Relaxed surfaces of K2AuBi (Cmcm)

Miller indices refer to the conventional cell with roughly a = 10.6 Å, b = 7.8 Å, c = 6.5 Å. A slab's termination, or an adsorbate's site, needn't be the most stable one. Unless it was free, the lattice is the bulk crystal's, which may come from another functional.

A (100) slab (6 Au, 6 Bi and 12 K atoms), relaxed in r2SCAN+rVV10:
24
Lattice="6.5826 0 0 0 7.872 0 0 0 29.7367" pbc="T T F"
K 1.646 2.174 7.863
K 4.937 5.698 7.863
Bi 4.937 2.191 9.526
Bi 1.646 5.681 9.526
Au 0 0 9.764
Au 3.291 0 9.764
K 1.646 2.61 11.443
K 4.937 5.262 11.443
K 4.937 1.371 13.038
K 1.646 6.501 13.038
Bi 1.646 1.743 14.868
Au 0 3.936 14.868
Au 3.291 3.936 14.868
Bi 4.937 6.129 14.868
K 4.937 1.371 16.699
K 1.646 6.501 16.699
K 1.646 2.61 18.294
K 4.937 5.262 18.294
Au 0 0 19.973
Au 3.291 0 19.973
Bi 4.937 2.191 20.21
Bi 1.646 5.681 20.21
K 1.646 2.174 21.874
K 4.937 5.698 21.874

A (310) slab (8 Au, 8 Bi and 16 K atoms), relaxed in r2SCAN+rVV10:
32
Lattice="6.5826 0 0 0 12.9379 0 0 0 30.567" pbc="T T F"
K 1.646 10.302 8.145
Bi 4.937 11.954 9.426
K 4.937 7.201 9.913
Au 3.464 10.038 10.77
Au 6.41 10.038 10.77
K 1.646 0.051 10.948
K 1.646 4.308 11.217
Bi 1.646 8.043 11.333
Bi 4.937 4.86 12.715
K 4.937 12.912 12.947
K 4.937 8.412 13.37
Au 3.312 2.927 13.796
Au 6.562 2.927 13.796
K 1.646 10.283 14.132
K 1.646 6.034 14.346
Bi 1.646 0.874 14.532
Bi 4.937 10.663 16.035
K 4.937 5.502 16.221
K 4.937 1.253 16.435
Au 0.021 8.61 16.771
Au 3.271 8.61 16.771
K 1.646 3.124 17.197
K 1.646 11.562 17.62
Bi 1.646 6.676 17.852
Bi 4.937 3.494 19.234
K 4.937 7.228 19.35
K 4.937 11.486 19.619
Au 0.172 1.499 19.797
Au 3.119 1.499 19.797
K 1.646 4.336 20.654
Bi 1.646 12.52 21.141
K 4.937 1.235 22.422

A (110) slab (6 Au, 6 Bi and 12 K atoms), relaxed in r2SCAN+rVV10:
24
Lattice="6.5919 0 0 0 6.5826 0 0 0 34.3992" pbc="T T F"
K 3.341 1.646 8.25
Bi 1.597 4.937 8.97
K 0.158 1.646 10.125
Au 2.799 3.468 10.989
Au 2.799 6.406 10.989
K 5.789 4.937 11.706
Bi 4.083 1.646 12.596
K 0.84 1.646 14.122
K 2.892 4.937 14.065
Bi 6.197 4.937 15.437
K 4.544 1.646 16.229
Au 0.917 0 17.2
Au 0.917 3.291 17.2
K 3.882 4.937 18.17
Bi 2.229 1.646 18.962
K 5.534 1.646 20.334
K 0.994 4.937 20.278
Bi 4.343 4.937 21.803
K 2.637 1.646 22.693
Au 5.627 0.177 23.41
Au 5.627 3.114 23.41
K 1.676 4.937 24.274
Bi 0.237 1.646 25.429
K 5.085 4.937 26.149
